Relaxed structures: P6/mmm NbB2(10-11) on Ia-3 Lu2O3(110)

6 cells of NbB2(10-11) on 1 of Lu2O3(110), with [11-2-3] along [1-1-1]; the film is strained by −2.1% and −4.6% in the plane and +1.5% along its normal. The learned potential PET-MAD placed the film on the substrate, for up to three pairs of terminations. DFT then relaxed up to 6 Å on each side of the interface, with the rest of the substrate held and the rest of the film rigid, and the same atoms of each slab alone.

The interface (72 B, 40 Lu, 36 Nb and 60 O atoms), relaxed in r2SCAN+rVV10:
208
Lattice="8.8676 0 0 -2.9559 8.3605 0 0 0 43.2" pbc="T T F"
O 4.967 0.748 6.621
O 5.231 7.742 6.622
Lu 1.667 4.94 6.694
O 3.803 4.956 6.699
O -0.438 5.33 6.789
Lu 4.214 2.812 6.886
Lu -1.708 7.018 6.907
O 1.951 2.932 6.963
O 6.278 3.157 7.014
Lu 7.052 1.133 7.066
Lu 4.241 6.384 8.2
O -0.742 8.266 8.231
O 1.949 6.173 8.361
O -0.464 2.188 8.516
Lu -1.437 4.136 8.451
Lu 1.444 8.334 8.534
O 6.373 6.112 8.629
Lu 1.635 1.945 8.832
O 6.568 0.085 8.892
O 3.904 2.103 8.876
O 6.369 3.146 10.242
O 3.954 5.439 10.214
Lu -1.287 7.152 10.193
O -0.446 5.077 10.335
Lu 7.564 1.327 10.405
Lu 1.678 5.506 10.427
O 1.973 3.367 10.495
O 0.82 0.745 10.591
Lu 4.249 3.291 10.642
O 0.807 7.6 10.578
O 3.788 8.356 11.916
Lu 7.194 4.319 11.995
O -2.252 6.504 12.001
O 3.659 1.77 12.151
Lu 1.478 2.09 12.236
Lu 4.434 6.27 12.236
O -0.704 2.41 12.321
O 2.252 6.037 12.47
Lu 1.674 8.222 12.476
O 5.079 4.185 12.556
Lu 7.586 0.906 13.806
O 2.123 3.41 13.882
O -0.832 4.946 13.89
O 0.971 0.819 13.967
Lu 4.238 2.858 14.046
Lu -1.674 7.038 14.046
O 0.449 7.459 14.125
O 5.463 1.048 14.21
O 4.941 7.134 14.202
Lu 1.282 5.364 14.286
O 5.208 4.094 15.536
O 7.896 2.046 15.621
Lu 1.282 2.229 15.616
O 2.507 6.411 15.771
Lu 4.434 0 15.856
O 3.405 1.95 15.941
Lu -1.478 4.18 15.856
Lu 4.63 6.132 16.096
O -1.985 6.315 16.091
O 0.703 4.267 16.176
Lu 4.63 2.997 17.426
O 0.971 1.226 17.51
O 0.449 7.312 17.502
O 5.463 0.901 17.587
Lu 7.586 1.322 17.666
Lu 1.674 5.503 17.666
O 4.941 7.541 17.745
O 6.744 3.414 17.822
O 3.788 4.951 17.83
Lu -1.674 7.454 17.906
O 0.835 4.163 19.127
Lu 4.226 0.144 19.238
O 3.671 2.324 19.266
O 6.604 5.942 19.397
Lu 1.487 2.076 19.466
Lu 4.439 6.273 19.47
O 2.27 6.609 19.532
O 8.163 1.842 19.747
Lu -1.262 4.032 19.678
O -0.847 8.341 19.755
Lu 1.726 5.116 21.031
O 5.08 0.802 21.168
O 3.961 4.988 21.183
O 5.048 7.58 21.21
Lu -1.69 7.001 21.323
Lu 4.221 2.877 21.352
O 1.954 2.967 21.418
O 6.399 3.271 21.383
O -0.403 5.223 21.396
Lu 7.187 1.198 21.61
O 2.257 0.02 22.517
O 2.099 6.358 22.68
Lu -1.365 4.181 22.931
Lu 4.251 6.406 22.851
Lu 1.365 8.33 22.984
O 6.352 5.898 23.132
Lu 1.609 1.865 23.195
O -0.529 2.223 23.18
O 3.777 2.211 23.379
O 6.581 0.144 23.479
B 6.634 0.339 24.933
B 5.794 3.223 25.326
B 2.319 0.409 25.398
B 1.363 3.238 25.37
B 0.328 6.035 25.359
B 4.718 6.027 25.444
Nb 3.554 2.395 25.589
Nb 7.954 2.384 25.629
B 0.244 4.416 25.7
Nb 6.903 5.255 25.734
B 1.276 1.626 25.841
B 5.736 1.593 25.761
B 4.698 4.403 25.778
Nb 2.484 5.229 25.771
Nb 5.947 7.989 25.804
B -0.73 7.199 25.878
B 3.698 7.242 25.907
Nb 1.498 7.977 25.918
B 0.212 1.272 27.404
B 4.683 1.287 27.423
B -0.765 4.042 27.368
B 3.684 4.038 27.398
B -1.747 6.844 27.44
B 2.705 6.845 27.468
Nb 1.446 3.257 27.747
Nb 5.884 3.258 27.739
Nb 2.417 0.497 27.799
Nb 6.861 0.493 27.816
Nb 0.432 6.023 27.797
Nb 4.87 6.04 27.783
B -0.794 2.479 28.105
B 3.648 2.476 28.108
B -1.781 5.25 28.118
B 2.659 5.25 28.127
B -2.763 8.055 28.141
B 1.68 8.058 28.17
B 2.595 2.104 29.525
B 7.033 2.107 29.529
B 1.608 4.881 29.526
B 6.041 4.88 29.518
B 0.623 7.671 29.532
B 5.058 7.673 29.531
Nb 0.371 1.319 29.922
Nb 4.802 1.323 29.918
Nb -0.623 4.094 29.899
Nb 3.816 4.095 29.897
Nb -1.603 6.884 29.909
Nb 2.832 6.881 29.921
B 2.585 0.526 30.255
B 7.019 0.526 30.255
B 1.599 3.313 30.255
B 6.033 3.313 30.255
B 0.614 6.1 30.255
B 5.048 6.1 30.255
B 1.54 0.157 31.664
B 5.974 0.157 31.664
B 0.555 2.944 31.664
B 4.989 2.944 31.664
B -0.43 5.731 31.664
B 4.003 5.731 31.664
Nb 2.772 2.16 32.015
Nb 7.206 2.16 32.015
Nb 1.787 4.947 32.015
Nb 6.221 4.947 32.015
Nb 0.802 7.734 32.015
Nb 5.236 7.734 32.015
B 0.548 1.375 32.373
B 4.982 1.375 32.373
B -0.437 4.161 32.373
B 3.997 4.161 32.373
B -1.422 6.948 32.373
B 3.012 6.948 32.373
B 3.934 1.004 33.778
B 8.368 1.004 33.778
B 2.949 3.791 33.778
B 7.382 3.791 33.778
B 1.963 6.578 33.778
B 6.397 6.578 33.778
Nb 1.713 0.218 34.125
Nb 6.146 0.218 34.125
Nb 0.727 3.005 34.125
Nb 5.161 3.005 34.125
Nb -0.258 5.792 34.125
Nb 4.176 5.792 34.125
B 2.912 2.21 34.478
B 7.346 2.21 34.478
B 1.927 4.997 34.478
B 6.361 4.997 34.478
B 0.942 7.784 34.478
B 5.376 7.784 34.478
Nb -0.333 1.062 36.142
Nb 4.101 1.062 36.142
B 1.898 1.851 36.117
B 6.332 1.851 36.117
Nb -1.318 3.849 36.142
Nb 3.116 3.849 36.142
B 0.912 4.638 36.117
B 5.346 4.638 36.117
Nb -2.303 6.635 36.142
Nb 2.131 6.635 36.142
B -0.073 7.425 36.117
B 4.361 7.425 36.117
B 1.809 0.251 36.562
B 6.243 0.251 36.562
B 0.824 3.038 36.562
B 5.258 3.038 36.562
B -0.161 5.825 36.562
B 4.273 5.825 36.562

The strained slab of P6/mmm NbB2(10-11) alone (72 B and 36 Nb atoms), relaxed in r2SCAN+rVV10:
108
Lattice="8.8676 0 0 -2.9559 8.3605 0 0 0 25.6" pbc="T T F"
B 2.331 0.439 7.193
B 6.765 0.439 7.193
B 1.345 3.226 7.193
B 5.779 3.226 7.193
B 0.36 6.013 7.193
B 4.794 6.013 7.193
B 1.261 1.626 7.594
B 5.695 1.626 7.594
Nb 3.5 2.42 7.617
Nb 7.934 2.42 7.617
B 0.276 4.413 7.594
B 4.709 4.413 7.593
Nb 2.515 5.207 7.617
Nb 6.949 5.207 7.617
B -0.71 7.2 7.594
B 3.724 7.2 7.594
Nb 1.53 7.994 7.617
Nb 5.964 7.994 7.617
B 0.252 1.27 9.274
B 4.686 1.27 9.274
B -0.733 4.057 9.274
B 3.7 4.057 9.274
B -1.719 6.844 9.274
B 2.715 6.844 9.274
Nb 2.433 0.475 9.627
Nb 6.867 0.475 9.627
Nb 1.448 3.262 9.627
Nb 5.882 3.262 9.627
Nb 0.463 6.048 9.627
Nb 4.897 6.048 9.627
B -0.777 2.474 9.969
B 3.656 2.474 9.969
B -1.763 5.261 9.969
B 2.671 5.261 9.969
B -2.748 8.048 9.969
B 1.686 8.048 9.969
B 2.606 2.099 11.368
B 7.04 2.099 11.368
B 1.621 4.886 11.368
B 6.054 4.886 11.368
B 0.635 7.672 11.368
B 5.069 7.672 11.368
Nb 0.377 1.31 11.755
Nb 4.811 1.31 11.755
Nb -0.608 4.097 11.755
Nb 3.826 4.097 11.755
Nb -1.593 6.884 11.755
Nb 2.841 6.884 11.755
B 2.596 0.526 12.096
B 7.03 0.526 12.096
B 1.611 3.313 12.096
B 6.044 3.313 12.096
B 0.625 6.099 12.096
B 5.059 6.099 12.096
B 1.551 0.157 13.506
B 5.985 0.157 13.506
B 0.566 2.943 13.506
B 5 2.943 13.506
B -0.419 5.73 13.506
B 4.015 5.73 13.506
Nb 2.783 2.16 13.856
Nb 7.217 2.16 13.856
Nb 1.798 4.946 13.856
Nb 6.232 4.946 13.856
Nb 0.813 7.733 13.856
Nb 5.247 7.733 13.856
B 0.559 1.374 14.215
B 4.993 1.374 14.215
B -0.426 4.161 14.215
B 4.008 4.161 14.215
B -1.411 6.947 14.215
B 3.023 6.947 14.215
B 3.945 1.004 15.62
B 8.379 1.004 15.62
B 2.96 3.79 15.62
B 7.394 3.79 15.62
B 1.974 6.577 15.62
B 6.408 6.577 15.62
Nb 1.724 0.218 15.967
Nb 6.158 0.218 15.967
Nb 0.738 3.005 15.967
Nb 5.172 3.005 15.967
Nb -0.247 5.791 15.967
Nb 4.187 5.791 15.967
B 2.923 2.21 16.319
B 7.357 2.21 16.319
B 1.938 4.997 16.319
B 6.372 4.997 16.319
B 0.953 7.783 16.319
B 5.387 7.783 16.319
Nb -0.322 1.061 17.984
Nb 4.112 1.061 17.984
B 1.909 1.85 17.958
B 6.343 1.85 17.958
Nb -1.307 3.848 17.984
Nb 3.127 3.848 17.984
B 0.924 4.637 17.958
B 5.357 4.637 17.958
Nb -2.292 6.635 17.984
Nb 2.142 6.635 17.984
B -0.062 7.424 17.958
B 4.372 7.424 17.958
B 1.821 0.251 18.404
B 6.254 0.251 18.404
B 0.835 3.038 18.404
B 5.269 3.038 18.404
B -0.15 5.824 18.404
B 4.284 5.824 18.404

The interface (72 B, 40 Lu, 36 Nb and 60 O atoms), relaxed in r2SCAN+rVV10:
208
Lattice="8.8676 0 0 -2.9559 8.3605 0 0 0 43.2" pbc="T T F"
O 0.826 4.126 6.54
O 3.718 2.289 6.624
Lu 4.181 0.213 6.77
O 6.438 5.718 6.762
O 2.374 6.754 6.781
Lu 1.488 2.146 6.944
Lu 4.46 6.322 6.981
O 8.203 1.874 7.131
Lu -1.201 4.028 7.122
O 2.187 0.006 7.164
Lu 1.667 5.172 8.212
O 3.911 5.049 8.523
Lu -1.661 7.018 8.541
O 5.08 7.588 8.494
O 5.077 0.771 8.551
Lu 4.254 2.891 8.627
O 1.996 2.998 8.822
O 6.369 3.281 8.79
O -0.438 5.22 8.778
Lu 7.225 1.225 8.886
O -0.718 8.261 10.142
O 1.968 6.208 10.22
Lu 4.228 6.411 10.269
O -0.435 2.232 10.415
Lu -1.466 4.191 10.486
Lu 1.472 8.357 10.501
O 6.359 6.129 10.561
Lu 1.685 1.959 10.714
O 3.935 2.155 10.72
O 6.63 0.071 10.826
O 6.361 3.132 12.148
Lu -1.282 7.177 12.072
O -0.449 5.082 12.233
O 3.927 5.407 12.156
Lu 7.586 1.322 12.312
Lu 1.674 5.503 12.312
O 1.985 3.361 12.391
O 0.832 0.77 12.476
O 0.832 7.595 12.468
Lu 4.238 3.274 12.552
O 3.788 8.356 13.802
Lu 7.194 4.319 13.882
O -2.252 6.504 13.887
O 3.659 1.77 14.037
Lu 1.478 2.09 14.122
Lu 4.434 6.27 14.122
O -0.704 2.41 14.207
O 5.079 4.185 14.442
O 2.252 6.037 14.357
Lu 1.674 8.222 14.362
Lu 7.586 0.906 15.692
O 2.123 3.41 15.768
O -0.832 4.946 15.776
O 0.971 0.819 15.853
Lu 4.238 2.858 15.932
Lu -1.674 7.038 15.932
O 0.449 7.459 16.011
O 5.463 1.048 16.096
O 4.941 7.134 16.088
Lu 1.282 5.364 16.172
O 5.208 4.094 17.422
O 7.896 2.046 17.507
Lu 1.282 2.229 17.502
Lu 4.434 0 17.742
Lu -1.478 4.18 17.742
O 2.507 6.411 17.657
O 3.405 1.95 17.827
Lu 4.63 6.132 17.982
O -1.985 6.315 17.977
O 0.703 4.267 18.062
Lu 4.633 3.014 19.317
O 5.468 0.917 19.434
O 0.965 1.238 19.421
O 0.43 7.295 19.358
Lu 7.575 1.347 19.546
Lu 1.683 5.494 19.544
O 4.968 7.555 19.605
O 3.785 4.958 19.663
O 6.766 3.46 19.784
Lu -1.685 7.457 19.773
Lu 4.234 0.116 21.057
O 3.575 2.303 21.069
O 0.85 4.199 21.136
O 6.696 5.953 21.328
Lu 1.459 2.091 21.38
Lu 4.444 6.267 21.365
O 2.285 6.591 21.388
O 8.156 1.938 21.582
O 2.121 0.03 21.725
Lu -1.266 4.061 21.774
O 5.229 0.838 22.701
O 3.964 4.771 22.742
Lu 1.846 5.079 22.871
O 5.132 7.633 22.864
Lu 4.213 2.736 23.11
Lu -1.703 7.088 23.078
Lu 7.162 1.133 23.206
O 1.87 2.888 23.442
O 6.346 3.175 23.445
O -0.148 5.58 23.431
B 0.26 0.788 25.403
B 4.706 0.837 25.426
B 2.713 6.411 25.412
Nb 1.466 2.802 25.542
B -0.716 3.613 25.487
B 3.745 3.638 25.54
B -1.761 6.406 25.562
Nb 0.394 5.611 25.697
B 8.091 2.005 25.841
Nb 5.928 2.839 25.784
B 1.648 7.601 25.824
Nb 6.843 0 25.944
Nb 2.426 0.053 25.899
B 3.66 2.028 25.915
B 2.628 4.811 25.863
Nb 4.872 5.609 25.852
B 7.084 4.804 25.971
B 6.08 7.602 25.997
B 1.602 4.433 27.442
B 2.6 1.681 27.496
B 7.04 1.665 27.529
B 6.065 4.44 27.516
B 0.638 7.223 27.497
B 5.073 7.229 27.55
Nb 2.804 6.417 27.843
Nb 0.362 0.888 27.865
Nb 4.796 0.879 27.871
Nb -0.601 3.651 27.875
Nb 3.824 3.655 27.873
Nb -1.603 6.438 27.876
B 2.578 0.087 28.211
B 7.001 0.082 28.24
B 1.581 2.872 28.17
B 6.021 2.863 28.218
B 0.598 5.645 28.186
B 5.033 5.648 28.223
B 0.548 2.494 29.62
B 4.973 2.49 29.624
B -0.44 5.277 29.613
B 3.98 5.278 29.612
B -1.432 8.069 29.612
B 2.995 8.061 29.614
Nb 2.753 1.706 29.999
Nb 7.185 1.707 30.011
Nb 1.76 4.489 29.987
Nb 6.195 4.489 29.989
Nb 0.774 7.275 29.996
Nb 5.213 7.279 30.004
B 0.53 0.918 30.345
B 4.964 0.918 30.345
B -0.455 3.705 30.345
B 3.978 3.705 30.345
B -1.441 6.492 30.345
B 2.993 6.492 30.345
B 3.919 0.549 31.754
B 8.353 0.549 31.754
B 2.934 3.336 31.754
B 7.368 3.336 31.754
B 1.949 6.123 31.754
B 6.382 6.123 31.754
Nb 0.717 2.552 32.105
Nb 5.151 2.552 32.105
Nb -0.268 5.339 32.105
Nb 4.166 5.339 32.105
Nb -1.253 8.126 32.105
Nb 3.181 8.126 32.105
B 2.927 1.766 32.464
B 7.361 1.766 32.464
B 1.942 4.553 32.464
B 6.376 4.553 32.464
B 0.957 7.34 32.464
B 5.39 7.34 32.464
B 1.879 1.396 33.868
B 6.313 1.396 33.868
B 0.894 4.183 33.868
B 5.328 4.183 33.868
B -0.092 6.97 33.868
B 4.342 6.97 33.868
Nb 4.092 0.61 34.215
Nb 8.525 0.61 34.215
Nb 3.106 3.397 34.215
Nb 7.54 3.397 34.215
Nb 2.121 6.184 34.215
Nb 6.555 6.184 34.215
B 0.857 2.602 34.568
B 5.291 2.602 34.568
B -0.128 5.389 34.568
B 4.306 5.389 34.568
B -1.113 8.176 34.568
B 3.321 8.176 34.568
Nb 2.046 1.454 36.232
Nb 6.48 1.454 36.232
B -0.157 2.243 36.207
B 4.277 2.243 36.207
Nb 1.061 4.24 36.232
Nb 5.495 4.24 36.232
B -1.142 5.029 36.207
B 3.291 5.029 36.207
Nb 0.076 7.027 36.232
Nb 4.51 7.027 36.232
B -2.128 7.816 36.207
B 2.306 7.816 36.207
B 4.188 0.643 36.652
B 8.622 0.643 36.652
B 3.203 3.43 36.652
B 7.637 3.43 36.652
B 2.218 6.217 36.652
B 6.652 6.217 36.652
